Relaxed structures: I41/amd ThCl4(001) on Pna21 CdP2(100)

2 cells of ThCl4(001) on 5 of CdP2(100), with [110] along [012]; the film is strained by +0.4% and −3.9% in the plane and +1.8% along its normal. The learned potential PET-MAD placed the film on the substrate, for up to three pairs of terminations. DFT then relaxed up to 6 Å on each side of the interface, with the rest of the substrate held and the rest of the film rigid, and the same atoms of each slab alone.

The interface (40 Cd, 80 Cl, 80 P and 20 Th atoms), relaxed in r2SCAN+rVV10:
220
Lattice="-10.3401 5.4024 0 -5.1701 -10.8047 0 0 0 51.2" pbc="T T F"
P -5.818 -8.306 6.703
P -10.988 -2.904 6.703
P -5.818 -2.904 6.703
P -10.988 2.499 6.703
P -5.818 2.499 6.703
Cd -12.715 -4.758 6.989
Cd -7.545 -4.758 6.989
Cd -2.375 -4.758 6.989
Cd -7.545 0.645 6.989
Cd -2.375 0.645 6.989
P -12.099 -6.962 7.996
P -6.929 -6.962 7.996
P -12.099 -1.56 7.996
P -6.929 -1.56 7.996
P -1.759 -1.56 7.996
P -4.46 -9.308 8.148
P -9.63 -3.906 8.148
P -4.46 -3.906 8.148
P -9.63 1.497 8.148
P -4.46 1.497 8.148
P -8.552 -7.787 9.254
P -13.722 -2.385 9.254
P -8.552 -2.385 9.254
P -3.382 -2.385 9.254
P -8.552 3.017 9.254
Cd -10.326 -5.959 9.594
Cd -5.156 -5.959 9.594
Cd -10.326 -0.557 9.594
Cd -5.156 -0.557 9.594
Cd -10.326 4.845 9.594
Cd -7.752 -8.645 11.488
Cd -12.922 -3.242 11.488
Cd -7.752 -3.242 11.488
Cd -2.582 -3.242 11.488
Cd -7.752 2.16 11.488
P -11.135 -5.085 11.823
P -5.965 -5.085 11.823
P -11.135 0.318 11.823
P -5.965 0.318 11.823
P -0.795 0.318 11.823
P -12.153 -6.628 12.946
P -6.983 -6.628 12.946
P -12.153 -1.226 12.946
P -6.983 -1.226 12.946
P -1.813 -1.226 12.946
P -14.738 -4.176 13.071
P -9.568 -4.176 13.071
P -4.398 -4.176 13.071
P -9.568 1.226 13.071
P -4.398 1.226 13.071
P -13.72 -5.72 14.194
P -8.55 -5.72 14.194
P -3.38 -5.72 14.194
P -8.55 -0.317 14.194
P -3.38 -0.317 14.194
Cd -10.337 -7.562 14.529
Cd -5.167 -7.562 14.529
Cd -10.337 -2.16 14.529
Cd -5.167 -2.16 14.529
Cd -10.337 3.242 14.529
Cd -12.922 -4.861 16.447
Cd -7.752 -4.861 16.447
Cd -2.582 -4.861 16.447
Cd -7.752 0.541 16.447
Cd -2.582 0.541 16.447
P -5.965 -8.421 16.782
P -11.135 -3.019 16.782
P -5.965 -3.019 16.782
P -11.135 2.384 16.782
P -5.965 2.384 16.782
P -12.153 -6.877 17.906
P -6.983 -6.877 17.906
P -12.153 -1.475 17.906
P -6.983 -1.475 17.906
P -1.813 -1.475 17.906
P -14.738 -3.927 18.03
P -9.568 -3.927 18.03
P -4.398 -3.927 18.03
P -9.568 1.475 18.03
P -4.398 1.475 18.03
P -8.55 -7.786 19.154
P -13.72 -2.384 19.154
P -8.55 -2.384 19.154
P -3.38 -2.384 19.154
P -8.55 3.019 19.154
Cd -10.337 -5.943 19.489
Cd -5.167 -5.944 19.489
Cd -10.337 -0.541 19.489
Cd -5.167 -0.541 19.489
Cd -10.337 4.861 19.489
Cd -7.775 -8.66 21.41
Cd -7.735 -3.251 21.398
Cd -12.939 -3.23 21.413
Cd -2.58 -3.235 21.413
Cd -7.761 2.159 21.404
P -11.158 -5.082 21.712
P -11.142 0.325 21.733
P -5.986 0.316 21.72
P -0.813 0.317 21.746
P -5.976 -5.11 21.754
P -12.268 -6.557 22.847
P -7.017 -6.638 22.886
P -12.225 -1.187 22.859
P -7.052 -1.197 22.852
P -1.889 -1.195 22.882
P -14.731 -4.19 23.005
P -9.572 -4.205 22.962
P -4.368 -4.238 22.998
P -9.539 1.176 23
P -4.392 1.179 22.992
Cd -4.996 -2.069 24.106
Cd -10.163 -2 24.084
Cd -10.095 3.394 24.065
Cd -10.359 -7.546 24.185
Cd -4.96 -7.436 24.187
P -8.525 -5.661 24.158
P -3.236 -5.565 24.287
P -13.59 -5.518 24.289
P -8.402 -0.17 24.27
P -3.303 -0.188 24.266
Cl -7.701 -8.387 26.417
Cl -9.392 -3.196 26.53
Cl -1.071 -0.537 26.739
Cl -10.97 -6.893 26.844
Cl -11.148 -0.406 26.778
Cl -8.963 2.441 26.832
Cl -3.552 -3.085 26.907
Th -8.544 -5.817 27.12
Cl -6.023 -5.308 27.075
Th -11.414 2.23 27.6
Cl -4.612 0.084 28.227
Cl -4.952 -8.624 28.344
Cl -7.577 -0.801 28.272
Cl -12.254 -3.153 28.389
Th -2.159 0.989 28.862
Th -9.972 -1.826 28.968
Cl -8.325 -7.389 29.506
Cl -8.938 -4.273 29.523
Cl -1.55 -1.559 29.785
Cl -10.683 0.712 29.796
Cl -4.097 -5.923 30.208
Cl -13.23 -5.761 30.219
Cl -5.282 -2.968 30.182
Cl -6.89 2.131 30.187
Th -6.068 -0.41 30.744
Th -13.826 -3.141 30.794
Cl -5.966 -9.347 31.371
Cl -11.361 -2.304 31.426
Cl -8.48 -1.35 31.406
Cl -3.666 0.529 31.364
Cl -10.087 -6.322 32.108
Cl -7.246 -5.342 32.108
Cl -2.332 -3.62 32.108
Cl -9.831 2.761 32.108
Th -4.789 -4.481 32.683
Th -7.374 3.623 32.683
Cl -3.965 -7.016 33.252
Cl -13.363 -4.644 33.253
Cl -5.608 -1.942 33.253
Cl -6.55 1.087 33.252
Cl -7.846 -8.37 34.031
Cl -9.484 -3.295 34.033
Cl -1.728 -0.593 34.033
Cl -10.431 -0.266 34.031
Th -8.666 -5.832 34.601
Th -11.251 2.272 34.601
Cl -11.124 -6.692 35.175
Cl -6.21 -4.97 35.175
Cl -3.369 -3.99 35.175
Cl -8.795 3.133 35.175
Cl -4.917 -9.023 35.918
Cl -12.416 -2.641 35.918
Cl -7.502 -0.919 35.918
Cl -4.661 0.06 35.918
Th -9.959 -1.779 36.493
Th -2.204 0.922 36.493
Cl -8.193 -7.345 37.062
Cl -9.135 -4.315 37.062
Cl -1.38 -1.614 37.062
Cl -10.778 0.759 37.062
Cl -4.313 -5.996 37.843
Cl -13.016 -5.669 37.841
Cl -5.261 -2.967 37.841
Cl -6.899 2.108 37.843
Th -13.836 -3.131 38.411
Th -6.081 -0.429 38.411
Cl -5.954 -9.393 38.985
Cl -11.38 -2.269 38.985
Cl -8.539 -1.289 38.985
Cl -3.625 0.432 38.985
Cl -10.097 -6.316 39.705
Cl -7.229 -5.343 39.711
Cl -2.342 -3.615 39.705
Cl -9.814 2.761 39.711
Th -4.784 -4.479 40.318
Th -7.369 3.624 40.318
Cl -4.042 -7.061 40.899
Cl -13.284 -4.605 40.901
Cl -5.529 -1.904 40.901
Cl -6.627 1.043 40.899
Cl -7.825 -8.304 41.374
Cl -9.536 -3.377 41.372
Cl -1.781 -0.676 41.372
Cl -10.41 -0.2 41.374
Th -8.66 -5.832 42.197
Th -11.245 2.272 42.197
Cl -11.038 -6.931 42.797
Cl -6.282 -4.727 42.788
Cl -3.283 -4.23 42.797
Cl -8.867 3.377 42.788
Th -9.95 -1.779 43.603
Th -2.195 0.922 43.603
Cl -4.973 -9.363 44.326
Cl -7.558 -1.259 44.326
Cl -12.315 -2.272 44.426
Cl -4.56 0.429 44.426
Cl -7.918 -7.305 44.524
Cl -9.376 -4.354 44.531
Cl -1.621 -1.653 44.531
Cl -10.503 0.798 44.524

The strained slab of I41/amd ThCl4(001) alone (80 Cl and 20 Th atoms), relaxed in r2SCAN+rVV10:
100
Lattice="-10.3401 5.4024 0 -5.1701 -10.8047 0 0 0 32" pbc="T T F"
Cl -8.14 -8.398 7.014
Cl -9.239 -3.251 7.014
Cl -1.483 -0.549 7.014
Cl -10.725 -0.295 7.014
Cl -11.095 -6.314 7.19
Cl -6.287 -5.327 7.213
Cl -3.339 -3.613 7.189
Cl -8.872 2.777 7.213
Th -8.693 -5.826 7.919
Th -11.278 2.278 7.919
Cl -5.021 -8.772 8.746
Cl -12.368 -2.879 8.745
Cl -7.606 -0.668 8.746
Cl -4.612 -0.178 8.746
Th -9.986 -1.776 9.313
Th -2.231 0.926 9.313
Cl -8.259 -7.411 10.158
Cl -9.141 -4.247 10.16
Cl -1.386 -1.546 10.16
Cl -10.844 0.692 10.158
Cl -4.26 -5.95 10.649
Cl -13.136 -5.704 10.648
Cl -5.381 -3.003 10.648
Cl -6.845 2.154 10.649
Th -13.866 -3.125 11.22
Th -6.111 -0.424 11.22
Cl -5.971 -9.393 11.828
Cl -11.42 -2.263 11.828
Cl -8.556 -1.289 11.828
Cl -3.665 0.438 11.828
Cl -10.119 -6.317 12.56
Cl -7.278 -5.338 12.561
Cl -2.364 -3.616 12.56
Cl -9.863 2.766 12.561
Th -4.822 -4.476 13.136
Th -7.407 3.628 13.136
Cl -3.997 -7.012 13.704
Cl -13.395 -4.639 13.705
Cl -5.64 -1.938 13.705
Cl -6.582 1.092 13.704
Cl -7.878 -8.365 14.483
Cl -9.516 -3.29 14.485
Cl -1.761 -0.589 14.485
Cl -10.463 -0.262 14.483
Th -8.698 -5.827 15.054
Th -11.283 2.276 15.054
Cl -11.156 -6.687 15.628
Cl -6.242 -4.965 15.627
Cl -3.401 -3.986 15.628
Cl -8.827 3.138 15.627
Cl -4.949 -9.018 16.37
Cl -12.448 -2.637 16.37
Cl -7.534 -0.915 16.37
Cl -4.693 0.065 16.37
Th -9.992 -1.775 16.946
Th -2.236 0.927 16.946
Cl -8.225 -7.34 17.515
Cl -9.167 -4.31 17.514
Cl -1.412 -1.609 17.514
Cl -10.81 0.764 17.515
Cl -4.346 -5.991 18.295
Cl -13.048 -5.664 18.293
Cl -5.293 -2.963 18.293
Cl -6.931 2.112 18.295
Th -13.868 -3.126 18.864
Th -6.113 -0.425 18.864
Cl -5.986 -9.388 19.438
Cl -11.412 -2.264 19.437
Cl -8.571 -1.285 19.438
Cl -3.657 0.437 19.437
Cl -10.129 -6.311 20.157
Cl -7.261 -5.338 20.163
Cl -2.374 -3.61 20.157
Cl -9.846 2.766 20.163
Th -4.816 -4.475 20.771
Th -7.401 3.629 20.771
Cl -4.074 -7.056 21.352
Cl -13.316 -4.6 21.354
Cl -5.561 -1.899 21.354
Cl -6.659 1.048 21.352
Cl -7.858 -8.299 21.826
Cl -9.568 -3.372 21.825
Cl -1.813 -0.671 21.825
Cl -10.443 -0.196 21.826
Th -8.692 -5.827 22.649
Th -11.277 2.276 22.649
Cl -11.07 -6.926 23.25
Cl -6.315 -4.722 23.24
Cl -3.315 -4.225 23.25
Cl -8.899 3.381 23.24
Th -9.982 -1.775 24.056
Th -2.227 0.926 24.056
Cl -5.005 -9.358 24.778
Cl -7.59 -1.254 24.778
Cl -12.347 -2.267 24.878
Cl -4.592 0.434 24.878
Cl -7.95 -7.301 24.976
Cl -9.409 -4.35 24.984
Cl -1.654 -1.649 24.984
Cl -10.535 0.803 24.976
